Relaxed structures from a DFT study of these cases:
- an O vacancy with added NH near the interface of amorphous SiO2 on amorphous InGaZnO4 (model 2)
- an O vacancy near the interface of amorphous SiO2 on amorphous InGaZnO4 (model 2)

They can include metastable forms and reference structures, such as a clean host or a free molecule. Learned potentials proposed many of the starting structures, and made any amorphous part.

A periodic cell (Ga20HIn20NO149Si35Zn20, charge +3, net moment 1 μB), relaxed in r2SCAN:
246
Lattice="11 0 0 0 11 0 0 0 26.7144" pbc="T T T"
In 8.37 5.786 0.025
In 10.977 9.075 0.061
Zn 9.029 1.2 0.211
O 6.991 1.482 0.2
O 3.532 9.077 0.17
Zn 10.766 3.557 0.527
O 7.237 3.974 0.54
O 6.699 6.903 0.751
Zn 5.858 0.148 0.866
O 6.774 9.479 0.911
O 9.719 10.602 1.021
Ga 2.536 10.54 1.095
Zn 2.654 7.584 1.214
O 9.739 7.898 1.338
Zn 2.395 2.56 1.665
O 3.925 6.255 1.719
O 4.223 0.099 1.773
O 9.614 2.493 1.833
O 1.459 9.194 1.832
O 1.076 4.12 1.931
O 9.07 5.387 2.064
O 1.617 0.88 2.174
Zn 10.705 6.598 2.304
In 8.462 9.277 2.266
Zn 10.569 0.738 2.425
In 7.888 3.471 2.542
In 5.697 6.675 2.58
O 1.446 6.844 2.998
O 3.414 3.288 3.1
In 2.786 5.247 3.166
O 6.624 2.065 3.426
Ga 4.54 10.27 3.41
O 7.416 7.671 3.462
In 0.018 3.562 3.6
O 6.746 5.086 3.642
Ga 1.636 8.606 3.635
O 8.897 10.848 3.585
Ga 8.483 6.048 3.781
O 3.542 8.756 3.768
O 6.32 10.199 3.804
Zn 4.809 2.366 3.969
Zn 1.882 0.835 4.239
O 0.116 1.654 4.293
O 9.172 4.115 4.337
Ga 7.341 0.678 4.431
O 3.829 0.618 4.473
O 4.392 6.209 4.468
O 10 6.824 4.462
O 0.914 10.003 4.646
Zn 10.076 0.102 5.148
O 1.469 4.602 5.079
Zn 6.836 8.679 5.106
Ga 5.744 5.117 5.298
Ga 3.701 7.66 5.496
O 1.792 7.762 5.603
O 8.593 1.346 5.744
O 4.591 3.6 5.664
Ga 2.719 3.538 6.039
In 0.247 6.313 6.043
O 5.016 8.933 6.064
O 8.231 9.554 6.144
O 6.121 0.926 6.205
O 6.61 6.661 6.155
O 2.276 1.744 6.282
In 9.092 3.273 6.252
O 7.117 4.154 6.418
In 4.267 10.987 6.439
Ga 1.07 9.453 6.476
Zn 5.986 2.705 7.048
O 10.921 10.918 6.95
O 9.585 5.274 7.105
Zn 7.787 0.314 7.249
O 3.927 6.635 7.157
Ga 7.762 5.76 7.295
O 2.659 9.887 7.303
Ga 0.808 1.443 7.422
Zn 5.569 7.668 7.542
O 10.86 8.298 7.491
O 10.638 2.867 7.636
Ga 9.057 8.812 7.562
O 2.639 3.954 7.842
Ga 2.872 5.724 8.289
O 1.052 6.119 8.259
O 8.204 7.364 8.339
O 7.614 1.919 8.515
O 4.472 0.559 8.554
Zn 10.952 4.522 8.637
Zn 3.31 2.329 8.818
O 8.333 10.07 8.799
O 5.199 3.146 8.852
O 7.072 5.287 9.046
O 1.623 1.351 9.098
O 5.343 8.521 9.205
In 3.569 9.692 9.158
Ga 0.586 7.799 9.276
In 5.939 1.379 9.825
Ga 8.646 2.704 9.838
Ga 5.547 4.664 9.809
Ga 8.607 6.202 9.838
O 2.459 7.924 9.825
O 3.827 5.516 9.957
Zn 9.736 10.647 10.023
O 9.391 4.421 10.112
O 0.316 9.552 10.102
In 7.063 9.006 10.229
O 9.985 1.544 10.272
O 10.247 7.038 10.299
Ga 0.714 2.115 10.479
O 1.001 3.96 10.699
O 3.527 2.647 10.85
Ga 3.604 7.116 11.05
O 3.356 10.385 11.083
O 7.404 2.296 11.206
O 7.725 7.166 11.184
O 6.089 10.731 11.173
H 3.214 1.927 11.42
Ga 2.712 4.274 11.537
O 8.665 9.789 11.555
In 1.421 10.243 11.674
N 5.79 4.806 11.761
Zn 10.523 4.75 11.823
O 4.967 7.903 12.038
O 1.127 1.268 12.069
In 9.604 8.009 12.222
O 2.601 6.145 12.278
O 4.648 4.52 12.39
In 7.539 0.418 12.543
In 4.532 9.878 12.702
Zn 7.076 3.462 12.77
O 10.472 6.273 12.937
In 6.68 6.557 12.909
O 0.53 8.861 13.207
O 2.361 3.75 13.288
O 10.267 3.567 13.541
Zn 1.146 6.773 13.53
O 6.244 1.981 13.571
O 8.042 4.902 13.588
O 9.102 0.767 13.737
O 2.604 10.235 13.664
In 0.902 2.308 13.843
O 8.113 7.792 13.838
O 5.859 10.592 14.092
In 3.547 5.124 14.282
Si 1.264 9.758 14.422
O 5.315 6.332 14.491
Si 9.188 4.245 14.587
O 0.291 0.02 14.766
Si 5.757 1.075 14.824
Si 9.653 0.061 15.056
O 2.21 6.507 15.164
O 4.257 1.478 15.28
O 8.314 3.135 15.385
Si 8.188 8.242 15.405
O 9.02 9.618 15.355
O 1.756 2.465 15.62
O 4.049 8.279 15.737
O 9.921 5.1 15.762
Si 5.343 7.307 15.825
O 1.463 8.912 15.759
O 6.634 8.246 15.895
O 6.782 1.158 16.074
Si 3.242 2.401 16.145
O 3.967 3.972 16.127
Si 2.551 7.783 16.154
O 9.431 0.972 16.36
Si 8.15 1.953 16.477
O 8.942 7.316 16.461
O 5.147 6.228 17.009
Si 9.438 5.923 17.102
Si 4.717 4.73 17.446
O 3.158 1.952 17.667
O 2.514 7.527 17.713
O 5.99 3.865 17.841
O 8.24 5.157 17.869
O 8.146 2.513 17.978
O 10.582 6.244 18.185
O 0.749 0.777 18.416
Si 7.476 3.882 18.514
O 3.66 4.802 18.63
Si 2.014 1.769 18.801
O 1.39 3.19 19.246
Si 2.583 7.923 19.293
O 9.867 9.779 19.279
O 3.014 9.454 19.535
Si 10.853 0.058 19.587
Si 10.859 6.571 19.769
O 1.141 7.541 19.88
O 2.901 1.089 19.972
O 3.676 7.014 20.027
O 7.437 3.898 20.117
Si 3.81 5.419 20.141
O 9.917 1.145 20.364
O 0.116 5.144 20.508
O 9.676 7.436 20.471
Si 9.28 9.003 20.633
Si 2.559 10.628 20.57
Si 1.252 3.988 20.652
O 5.278 5.184 20.681
O 0.961 10.529 20.654
O 2.657 4.721 21.015
O 7.687 9.065 20.985
Si 6.534 4.459 21.353
Si 9.381 0.608 21.81
O 0.982 2.865 21.781
O 7.76 0.556 21.917
O 9.812 9.996 21.861
O 3.168 10.538 22.033
O 7.349 5.533 22.208
Si 7.221 10.032 22.235
O 5.939 3.263 22.261
O 5.628 9.901 22.324
O 10.028 1.537 22.96
Si 4.4 10.65 23.043
Si 0.452 2.282 23.179
O 4.889 1.141 23.406
O 9.608 5.002 23.375
O 8.838 7.426 23.384
Si 8.255 5.908 23.487
Si 5.336 2.664 23.613
O 7.803 9.738 23.735
O 1.381 1.237 24.031
O 3.983 3.413 24.182
O 0.472 3.506 24.23
O 0.926 6.045 24.275
Si 8.856 8.692 24.391
O 3.904 9.971 24.419
Si 10.769 4.924 24.465
O 6.472 2.836 24.774
O 3.187 7.395 24.824
O 7.521 5.643 24.878
O 10.276 9.24 24.862
Si 2.033 6.405 25.394
Si 3.995 8.69 25.381
O 5.571 8.322 25.462
Si 1.205 1.288 25.646
Si 3.467 3.562 25.7
O 8.162 8.168 25.809
O 2.74 4.989 25.915
O 10.216 4.95 26.021
O 10.787 1.854 26.203
O 2.387 2.384 26.252
O 1.513 10.831 26.279
Si 6.358 2.929 26.381
Si 6.73 8.245 26.547
O 1.275 7.165 26.616
O 4.751 3.208 26.688

A periodic cell (Ga20HIn20NO149Si35Zn20, charge +2), relaxed in r2SCAN:
246
Lattice="11 0 0 0 11 0 0 0 26.7144" pbc="T T T"
In 10.957 9.011 0.032
O 3.439 9.107 0.014
In 8.381 5.847 0.121
Zn 9.001 1.159 0.233
O 6.97 1.489 0.202
Zn 10.695 3.526 0.606
O 7.203 3.994 0.589
O 6.618 6.936 0.719
Zn 5.837 0.193 0.932
O 6.718 9.495 0.913
O 9.7 10.525 0.989
Ga 2.501 10.508 1.055
Zn 2.663 7.584 1.171
O 9.676 7.769 1.256
Zn 2.329 2.536 1.697
O 3.901 6.258 1.712
O 4.182 0.02 1.778
O 1.447 9.143 1.804
O 9.548 2.413 1.856
O 0.996 4.059 2.018
O 1.572 0.83 2.136
O 9.04 5.325 2.137
In 8.434 9.211 2.226
Zn 10.524 0.684 2.438
Zn 10.653 6.556 2.365
In 7.851 3.431 2.589
In 5.681 6.636 2.591
O 3.466 3.291 3.001
O 1.417 6.806 2.98
In 2.77 5.221 3.165
O 6.575 1.995 3.403
Ga 4.525 10.243 3.439
O 7.42 7.627 3.451
O 8.919 10.775 3.548
Ga 1.621 8.552 3.628
In 10.98 3.536 3.744
O 6.711 5.051 3.679
O 3.515 8.731 3.749
O 6.315 10.179 3.804
Ga 8.441 5.971 3.869
Zn 4.778 2.372 4.034
Zn 1.89 0.737 4.158
O 0.183 1.599 4.325
Ga 7.357 0.639 4.405
O 9.102 4.035 4.442
O 3.798 0.592 4.497
O 4.383 6.21 4.456
O 9.99 6.746 4.479
O 0.89 9.952 4.63
O 1.456 4.594 5.089
Zn 6.852 8.646 5.102
Zn 10.082 0.063 5.16
Ga 5.693 5.097 5.354
Ga 3.69 7.656 5.494
O 4.523 3.612 5.613
O 1.774 7.723 5.595
O 8.592 1.274 5.679
O 5.013 8.942 6.001
Ga 2.716 3.617 6.098
In 0.206 6.283 6.102
O 8.243 9.511 6.144
O 6.636 6.668 6.16
O 6.117 0.94 6.31
In 8.976 3.186 6.421
O 2.456 1.788 6.49
O 6.968 4.162 6.499
Ga 1.068 9.417 6.474
In 4.285 10.973 6.484
O 10.982 10.921 6.959
O 3.969 6.649 7.135
O 9.493 5.24 7.175
Zn 7.798 0.312 7.29
O 2.668 9.818 7.294
Ga 0.861 1.438 7.445
Zn 6.109 2.626 7.375
Ga 7.668 5.716 7.395
O 10.821 2.941 7.462
Zn 5.594 7.714 7.508
O 10.831 8.272 7.477
Ga 9.011 8.758 7.588
O 2.77 4.078 7.888
O 7.98 2.23 8.184
O 1.009 6.064 8.21
Ga 2.895 5.888 8.369
O 8.17 7.326 8.413
Zn 3.357 2.282 8.475
O 4.41 0.512 8.601
Zn 10.871 4.495 8.619
O 8.372 10.069 8.804
O 1.697 1.436 9.134
O 5.42 8.665 9.099
O 5.219 2.953 9.15
O 7.046 5.229 9.191
In 3.531 9.597 9.177
Ga 0.614 7.755 9.25
O 2.577 7.635 9.632
Ga 8.58 2.66 9.846
Ga 8.651 6.16 9.895
O 3.832 5.397 10.036
O 0.546 9.528 10.033
Zn 9.881 10.543 9.964
Ga 5.602 4.521 10.081
O 9.964 1.483 10.201
O 9.444 4.376 10.19
O 10.307 7.021 10.312
In 7.059 8.96 10.3
In 5.155 1.191 10.474
Ga 0.687 2.002 10.519
O 1.029 3.828 10.824
O 7.361 2.146 11.149
O 3.529 10.545 11.064
Ga 2.787 4.221 11.164
O 7.856 7.157 11.249
Ga 3.558 7.077 11.26
O 3.723 2.623 11.44
O 6.14 10.586 11.394
O 8.797 9.757 11.512
In 1.582 10.088 11.759
Zn 10.578 4.782 11.906
O 5.189 7.799 11.893
N 5.881 4.713 11.974
O 0.987 1.099 12.074
H 4.275 2.998 12.225
In 9.656 7.992 12.312
In 7.779 0.418 12.422
O 2.735 5.629 12.373
O 2.629 8.26 12.391
Zn 7.095 3.364 12.818
In 4.438 9.619 12.81
In 6.715 6.478 12.892
O 4.958 4.06 12.982
O 10.727 6.343 12.957
Zn 1.407 7.048 13.383
O 0.315 9.167 13.384
O 6.441 1.698 13.573
O 8.193 4.819 13.615
O 10.406 3.514 13.666
O 9.268 0.708 13.797
O 2.539 10.525 13.809
In 0.753 1.98 13.877
O 8.151 7.741 13.896
In 3.685 5.186 14.236
O 5.64 10.385 14.281
O 2.409 3.122 14.508
O 5.373 6.495 14.533
Si 1.259 9.885 14.529
Si 9.248 4.153 14.667
Si 5.787 0.891 14.832
O 0.359 0.174 15.094
O 2.334 6.545 15.129
Si 9.672 0.028 15.184
O 4.371 1.534 15.321
O 8.327 3.057 15.444
O 9.126 9.552 15.437
Si 8.248 8.195 15.452
Si 3.313 2.629 15.776
O 1.512 8.928 15.788
O 9.98 4.975 15.87
Si 5.413 7.402 15.894
O 4.102 8.354 15.872
O 6.726 8.304 16.013
O 6.774 1.045 16.122
O 4.114 4.073 16.116
Si 2.6 7.792 16.166
O 9.361 0.907 16.48
Si 8.088 1.891 16.543
O 8.978 7.22 16.485
O 2.383 2.169 16.985
O 5.248 6.296 17.075
Si 9.496 5.858 17.159
Si 4.8 4.8 17.462
O 2.491 7.472 17.722
O 6.032 3.906 17.911
O 8.092 2.457 18.045
O 8.331 5.102 17.989
O 10.647 6.227 18.222
O 0.508 0.819 18.252
Si 1.786 1.821 18.455
Si 7.505 3.854 18.595
O 3.681 4.788 18.598
O 1.301 3.177 19.182
O 2.929 1.056 19.321
Si 2.596 7.891 19.291
O 9.884 9.75 19.266
Si 10.794 0.09 19.523
O 3.054 9.419 19.499
Si 10.893 6.557 19.804
O 1.165 7.542 19.93
O 3.679 6.971 20.035
Si 3.813 5.373 20.123
O 7.452 3.852 20.201
O 9.858 1.149 20.327
Si 2.633 10.773 20.291
O 0.13 5.124 20.544
O 9.703 7.421 20.494
O 1.039 10.709 20.502
Si 1.238 3.935 20.62
Si 9.308 8.988 20.628
O 5.269 5.122 20.689
O 2.661 4.636 20.962
O 7.714 9.049 20.963
Si 6.498 4.39 21.408
O 0.992 2.799 21.744
O 3.329 10.968 21.72
Si 9.367 0.601 21.782
O 9.863 10.007 21.821
O 7.748 0.537 21.874
O 5.609 9.892 22.224
Si 7.203 10.018 22.19
O 5.877 3.168 22.266
O 7.255 5.457 22.32
O 10.004 1.537 22.927
Si 4.381 10.68 22.908
Si 0.439 2.259 23.157
O 9.552 4.979 23.423
O 8.752 7.402 23.382
O 4.964 1.045 23.552
Si 8.2 5.88 23.558
Si 5.331 2.608 23.662
O 7.793 9.742 23.683
O 1.342 1.213 24.028
O 3.714 9.817 24.101
O 3.949 3.33 24.191
O 0.446 3.487 24.195
O 0.887 6.006 24.278
Si 8.805 8.678 24.377
Si 10.729 4.888 24.497
O 6.472 2.884 24.794
O 3.195 7.305 24.779
O 10.249 9.175 24.83
O 7.517 5.663 24.978
Si 3.922 8.687 25.24
Si 2.02 6.358 25.374
O 5.521 8.437 25.396
Si 1.149 1.275 25.647
Si 3.437 3.51 25.712
O 8.087 8.231 25.795
O 2.711 4.94 25.905
O 10.195 4.909 26.056
O 10.736 1.854 26.199
O 2.348 2.346 26.258
O 1.441 10.811 26.261
Si 6.348 2.95 26.409
Si 6.648 8.285 26.52
O 1.279 7.145 26.584
O 4.728 3.18 26.689

A periodic cell (Ga20HIn20NO149Si35Zn20, charge +2), relaxed in r2SCAN:
246
Lattice="11 0 0 0 11 0 0 0 26.7144" pbc="T T T"
In 8.378 5.79 0.05
In 10.977 9.073 0.063
Zn 9.02 1.2 0.226
O 6.983 1.48 0.181
O 3.518 9.09 0.154
O 7.23 3.977 0.542
Zn 10.744 3.551 0.562
O 6.707 6.917 0.754
Zn 5.859 0.161 0.882
O 6.776 9.489 0.927
O 9.726 10.596 1.024
Ga 2.531 10.552 1.094
Zn 2.641 7.6 1.217
O 9.734 7.88 1.327
Zn 2.378 2.579 1.68
O 3.924 6.281 1.698
O 4.222 0.094 1.772
O 9.568 2.478 1.813
O 1.451 9.205 1.827
O 1.041 4.12 1.966
O 9.054 5.382 2.084
O 1.624 0.89 2.167
Zn 10.688 6.599 2.343
In 8.473 9.266 2.275
Zn 10.573 0.758 2.42
In 7.873 3.477 2.56
In 5.692 6.692 2.581
O 3.476 3.346 3.016
O 1.449 6.865 2.983
In 2.788 5.271 3.163
O 6.589 2.062 3.398
Ga 4.522 10.303 3.427
O 7.415 7.687 3.476
Ga 1.616 8.624 3.644
O 8.88 10.851 3.578
In 0.012 3.611 3.677
O 6.723 5.101 3.651
Ga 8.457 6.041 3.808
O 3.519 8.797 3.785
O 6.291 10.214 3.857
Zn 4.788 2.413 3.997
O 0.106 1.667 4.25
Zn 1.872 0.864 4.256
Ga 7.334 0.697 4.405
O 9.135 4.11 4.37
O 4.386 6.265 4.428
O 10.005 6.803 4.439
O 3.816 0.661 4.472
O 0.868 10.033 4.619
Zn 10.059 0.161 5.142
O 1.466 4.634 5.075
Zn 6.805 8.684 5.144
Ga 5.695 5.17 5.312
Ga 3.673 7.696 5.496
O 1.754 7.8 5.595
O 8.56 1.387 5.703
O 4.547 3.646 5.657
Ga 2.693 3.621 6.12
In 0.195 6.318 6.077
O 6.586 6.719 6.145
O 4.976 8.972 6.122
O 8.188 9.599 6.175
O 6.081 1.009 6.264
O 2.269 1.811 6.272
In 9.022 3.299 6.33
O 7.038 4.198 6.423
Ga 1.005 9.484 6.449
In 4.252 0.048 6.45
O 10.896 10.972 6.94
Zn 5.915 2.786 7.097
O 9.485 5.294 7.112
O 3.931 6.579 7.056
Zn 7.78 0.348 7.226
O 2.595 9.991 7.236
Ga 7.69 5.793 7.321
Ga 0.828 1.467 7.442
O 10.784 8.341 7.46
O 10.683 2.917 7.585
Zn 5.5 7.654 7.578
Ga 8.979 8.852 7.615
O 2.702 4.053 7.906
O 0.953 6.077 8.116
Ga 2.832 5.904 8.338
O 8.128 7.405 8.368
O 7.741 1.983 8.457
O 4.503 0.483 8.629
Zn 0.001 4.481 8.728
Zn 3.374 2.42 8.861
O 8.239 10.109 8.861
O 5.253 3.081 8.989
O 1.734 1.352 9.065
O 7.012 5.317 9.055
In 3.462 9.69 9.075
Ga 0.55 7.786 9.199
O 5.201 8.398 9.304
O 2.466 7.726 9.37
In 6.121 1.265 9.742
Ga 8.599 6.182 9.825
Ga 8.77 2.644 9.867
Ga 5.539 4.677 9.935
O 3.862 5.596 9.956
O 0.373 9.555 10.048
Zn 9.747 10.643 10.034
O 9.345 4.41 10.14
O 10.177 1.537 10.202
O 10.248 7.035 10.255
In 6.966 8.927 10.327
Ga 0.937 2.159 10.511
O 0.944 4.057 10.608
O 3.158 2.809 10.858
Ga 3.715 7.406 10.902
O 3.251 9.527 11.144
O 7.528 2.11 11.185
O 7.778 7.133 11.196
O 6.001 10.698 11.219
Ga 2.696 4.613 11.474
O 8.665 9.764 11.545
H 3.695 2.437 11.566
In 1.382 10.199 11.716
N 5.786 4.735 11.828
Zn 10.493 4.733 11.841
O 5.183 7.909 12.045
O 1.17 1.225 12.093
O 2.577 6.479 12.058
In 9.587 7.972 12.241
O 4.488 4.407 12.456
In 7.555 0.357 12.561
Zn 6.985 3.427 12.661
In 4.552 9.763 12.803
O 10.492 6.268 12.94
In 6.656 6.453 12.875
O 2.055 4.163 13.213
O 0.513 8.905 13.24
O 10.202 3.494 13.506
Zn 1.216 6.704 13.456
O 6.313 1.914 13.58
O 8.019 4.83 13.613
O 2.63 10.263 13.677
O 9.114 0.681 13.774
In 0.947 2.424 13.762
O 8.093 7.748 13.835
O 5.877 10.54 14.147
In 3.614 5.103 14.266
Si 1.287 9.775 14.445
O 5.35 6.331 14.537
Si 9.153 4.168 14.584
O 0.331 0.03 14.839
Si 5.799 1.036 14.837
Si 9.69 0.005 15.091
O 2.282 6.517 15.127
O 4.299 1.478 15.264
O 8.325 3.065 15.436
Si 8.221 8.188 15.395
O 9.105 9.534 15.374
O 1.863 2.57 15.5
O 9.941 5.005 15.753
O 4.106 8.291 15.764
O 1.521 8.915 15.769
Si 5.395 7.307 15.852
O 6.684 8.247 15.941
O 6.776 1.11 16.123
Si 3.301 2.42 16.115
O 4.046 3.973 16.129
Si 2.601 7.773 16.132
O 9.42 0.885 16.413
O 8.955 7.226 16.438
Si 8.156 1.885 16.517
Si 9.473 5.848 17.078
O 5.205 6.239 17.057
Si 4.769 4.735 17.453
O 3.136 1.941 17.619
O 2.548 7.491 17.694
O 6.022 3.851 17.876
O 8.301 5.089 17.894
O 8.147 2.445 18.025
O 10.617 6.202 18.162
O 0.75 0.766 18.39
Si 7.51 3.836 18.538
O 3.687 4.782 18.621
Si 2.015 1.757 18.77
O 1.397 3.173 19.235
Si 2.601 7.9 19.266
O 9.872 9.765 19.261
O 3.037 9.431 19.514
Si 10.862 0.042 19.561
Si 10.878 6.552 19.739
O 1.151 7.534 19.849
O 2.914 1.071 19.928
O 3.678 6.993 20.029
O 7.465 3.875 20.145
Si 3.828 5.4 20.129
O 9.937 1.132 20.347
O 9.692 7.418 20.443
O 0.141 5.136 20.502
Si 2.576 10.613 20.536
Si 1.269 3.972 20.642
Si 9.293 8.984 20.613
O 0.978 10.509 20.619
O 5.299 5.178 20.672
O 2.681 4.69 21.004
O 7.701 9.046 20.974
Si 6.543 4.445 21.359
Si 9.398 0.592 21.789
O 0.994 2.851 21.773
O 9.828 9.98 21.84
O 7.775 0.543 21.885
O 3.186 10.547 22.001
O 7.341 5.519 22.232
Si 7.234 10.023 22.216
O 5.926 3.251 22.256
O 5.64 9.898 22.306
O 10.034 1.524 22.941
Si 4.408 10.643 23.026
Si 0.456 2.274 23.172
O 4.899 1.128 23.411
O 9.605 5.002 23.387
O 8.832 7.426 23.384
Si 8.254 5.907 23.503
Si 5.332 2.658 23.614
O 7.817 9.745 23.717
O 1.378 1.233 24.031
O 3.974 3.4 24.177
O 0.467 3.499 24.218
O 0.928 6.036 24.277
Si 8.859 8.696 24.388
O 3.897 9.949 24.386
Si 10.769 4.917 24.475
O 6.472 2.849 24.767
O 3.197 7.385 24.822
O 7.529 5.656 24.9
O 10.284 9.232 24.856
Si 2.037 6.403 25.394
Si 3.992 8.69 25.376
O 5.572 8.339 25.47
Si 1.198 1.293 25.648
Si 3.462 3.556 25.699
O 8.158 8.197 25.806
O 2.741 4.986 25.913
O 10.219 4.94 26.03
O 10.78 1.859 26.203
O 2.379 2.387 26.249
O 1.508 10.835 26.275
Si 6.357 2.933 26.378
O 1.276 7.171 26.605
Si 6.732 8.261 26.555
O 4.75 3.204 26.677

A periodic cell (Ga20HIn20NO149Si35Zn20, charge +3, net moment 1 μB), relaxed in r2SCAN:
246
Lattice="11 0 0 0 11 0 0 0 26.7144" pbc="T T T"
In 8.366 5.782 0.036
In 10.971 9.067 0.057
Zn 9.014 1.187 0.21
O 6.978 1.474 0.188
O 3.524 9.093 0.155
Zn 10.743 3.546 0.537
O 7.228 3.968 0.542
O 6.705 6.911 0.751
Zn 5.842 0.149 0.867
O 6.76 9.479 0.929
O 9.711 10.589 1.023
Ga 2.525 10.546 1.088
Zn 2.648 7.599 1.205
O 9.735 7.879 1.331
Zn 2.378 2.569 1.649
O 3.915 6.276 1.702
O 4.21 0.098 1.779
O 9.587 2.477 1.833
O 1.456 9.194 1.829
O 1.046 4.12 1.942
O 9.051 5.378 2.075
O 1.598 0.888 2.163
Zn 10.692 6.576 2.308
In 8.462 9.255 2.266
Zn 10.554 0.738 2.418
In 7.865 3.464 2.549
In 5.686 6.683 2.572
O 3.451 3.322 3.016
O 1.431 6.843 3.001
In 2.779 5.253 3.152
O 6.588 2.055 3.421
Ga 4.506 10.289 3.425
O 7.399 7.678 3.476
In 0.001 3.567 3.621
O 6.721 5.088 3.641
Ga 1.61 8.603 3.636
O 8.868 10.838 3.582
Ga 8.453 6.041 3.788
O 3.511 8.781 3.801
O 6.272 10.195 3.862
Zn 4.772 2.387 3.971
Zn 1.854 0.829 4.217
O 0.105 1.654 4.303
O 9.144 4.093 4.347
Ga 7.317 0.671 4.411
O 4.376 6.242 4.437
O 3.785 0.644 4.472
O 9.981 6.805 4.454
O 0.858 10.004 4.62
Zn 10.04 0.127 5.147
O 1.453 4.592 5.08
Zn 6.78 8.669 5.139
Ga 5.696 5.14 5.292
Ga 3.668 7.672 5.503
O 4.541 3.625 5.648
O 1.749 7.773 5.608
O 8.531 1.337 5.736
In 0.211 6.277 6.032
Ga 2.694 3.598 6.121
O 6.578 6.673 6.153
O 4.959 8.949 6.153
O 8.16 9.564 6.186
O 6.049 0.948 6.267
O 2.307 1.779 6.347
In 9.044 3.254 6.273
O 7.057 4.15 6.399
Ga 0.99 9.446 6.445
In 4.193 0.043 6.46
O 10.884 10.934 6.942
Zn 5.915 2.734 7.034
O 9.509 5.233 7.1
O 3.913 6.565 7.087
Zn 7.729 0.297 7.253
Ga 7.707 5.734 7.295
O 2.564 9.952 7.267
Ga 0.817 1.423 7.436
O 10.773 8.321 7.479
O 10.623 2.83 7.641
Zn 5.508 7.614 7.575
Ga 8.962 8.796 7.604
O 2.648 4.039 7.912
O 0.932 6.064 8.116
Ga 2.804 5.879 8.348
O 8.134 7.33 8.352
O 7.651 1.885 8.526
Zn 10.936 4.478 8.638
O 4.437 0.445 8.662
Zn 3.291 2.399 8.866
O 5.199 3.076 8.868
O 8.223 10.024 8.872
O 7.045 5.232 9.047
O 1.655 1.331 9.112
In 3.485 9.602 9.066
Ga 0.532 7.754 9.191
O 5.198 8.309 9.338
O 2.446 7.664 9.429
In 5.979 1.311 9.801
Ga 5.52 4.621 9.828
Ga 8.592 6.145 9.822
Ga 8.681 2.642 9.864
O 3.858 5.538 9.979
Zn 9.699 10.591 10.037
O 9.376 4.374 10.132
O 0.325 9.508 10.11
O 10.037 1.493 10.311
O 10.239 6.994 10.257
In 6.95 8.915 10.343
Ga 0.751 2.143 10.472
O 0.999 4.002 10.653
O 3.502 2.781 10.866
Ga 3.73 7.37 10.941
O 7.423 2.211 11.213
O 7.774 7.098 11.199
O 3.272 9.446 11.16
O 5.978 10.699 11.233
Ga 2.744 4.501 11.446
H 3.171 2.153 11.522
O 8.619 9.752 11.574
In 1.428 10.23 11.675
N 5.811 4.744 11.783
Zn 10.544 4.769 11.816
O 1.295 1.28 12.029
O 5.224 7.883 12.083
O 2.688 6.377 12.161
In 9.619 7.984 12.198
O 4.649 4.571 12.412
In 7.514 0.381 12.566
Zn 7.104 3.433 12.754
In 4.574 9.763 12.817
O 10.56 6.301 12.915
In 6.742 6.51 12.942
O 2.283 3.978 13.201
O 0.587 8.922 13.235
Zn 1.251 6.865 13.43
O 10.291 3.549 13.522
O 6.27 1.974 13.594
O 8.093 4.873 13.575
O 2.661 10.348 13.648
O 9.11 0.744 13.722
In 0.989 2.385 13.776
O 8.184 7.764 13.851
O 5.894 10.588 14.147
In 3.578 5.166 14.29
Si 1.332 9.842 14.425
O 5.379 6.313 14.537
Si 9.227 4.219 14.586
O 0.339 0.092 14.752
Si 5.791 1.081 14.857
Si 9.695 0.073 15.042
O 2.263 6.59 15.126
O 4.293 1.496 15.305
O 9.112 9.607 15.348
O 8.345 3.121 15.387
Si 8.272 8.236 15.407
O 1.838 2.574 15.545
O 4.138 8.309 15.718
O 9.959 5.076 15.759
Si 5.42 7.317 15.847
O 1.579 9.017 15.766
O 6.718 8.246 15.906
O 6.807 1.166 16.111
Si 3.289 2.45 16.143
O 4.029 4.01 16.128
Si 2.625 7.84 16.134
O 9.458 0.965 16.358
Si 8.185 1.95 16.491
O 9.023 7.311 16.467
Si 9.491 5.907 17.099
O 5.202 6.268 17.054
Si 4.766 4.761 17.458
O 3.145 1.99 17.652
O 2.578 7.56 17.689
O 6.029 3.88 17.854
O 8.282 5.161 17.87
O 8.189 2.521 17.99
O 10.635 6.214 18.188
O 0.754 0.803 18.401
Si 7.517 3.89 18.523
O 3.687 4.814 18.624
Si 2.014 1.795 18.796
O 1.394 3.212 19.252
Si 2.62 7.941 19.275
O 9.875 9.795 19.261
O 3.05 9.471 19.526
Si 10.864 0.072 19.57
Si 10.895 6.582 19.764
O 1.171 7.562 19.846
O 2.91 1.107 19.954
O 3.697 7.024 20.024
O 7.472 3.908 20.127
Si 3.834 5.43 20.136
O 9.933 1.159 20.353
O 0.152 5.172 20.535
O 9.707 7.451 20.452
Si 9.297 9.014 20.616
O 0.978 10.533 20.624
Si 2.576 10.644 20.552
Si 1.276 4.005 20.664
O 5.307 5.195 20.664
O 2.691 4.724 21.015
O 7.704 9.067 20.97
Si 6.551 4.465 21.353
Si 9.39 0.617 21.794
O 1.002 2.878 21.788
O 9.828 10.008 21.844
O 7.768 0.56 21.892
O 3.178 10.565 22.019
O 7.35 5.54 22.219
Si 7.23 10.037 22.215
O 5.94 3.27 22.252
O 5.636 9.905 22.302
O 10.028 1.551 22.945
Si 4.412 10.655 23.029
Si 0.454 2.289 23.177
O 4.91 1.139 23.405
O 9.602 5.002 23.387
O 8.842 7.433 23.389
Si 8.256 5.917 23.498
Si 5.341 2.668 23.606
O 7.811 9.75 23.716
O 1.372 1.236 24.028
O 3.98 3.407 24.171
O 0.468 3.505 24.235
O 0.922 6.044 24.276
Si 8.855 8.705 24.387
O 3.908 9.966 24.396
Si 10.765 4.924 24.474
O 6.476 2.85 24.767
O 3.187 7.396 24.82
O 7.52 5.661 24.889
O 10.277 9.251 24.858
Si 2.034 6.405 25.39
Si 3.992 8.695 25.371
O 5.567 8.329 25.466
Si 1.192 1.288 25.642
Si 3.461 3.558 25.69
O 8.157 8.202 25.809
O 2.741 4.988 25.907
O 10.213 4.948 26.03
O 10.772 1.849 26.203
O 2.375 2.386 26.244
O 1.503 10.832 26.275
Si 6.352 2.926 26.375
Si 6.727 8.255 26.55
O 1.273 7.167 26.61
O 4.744 3.199 26.674
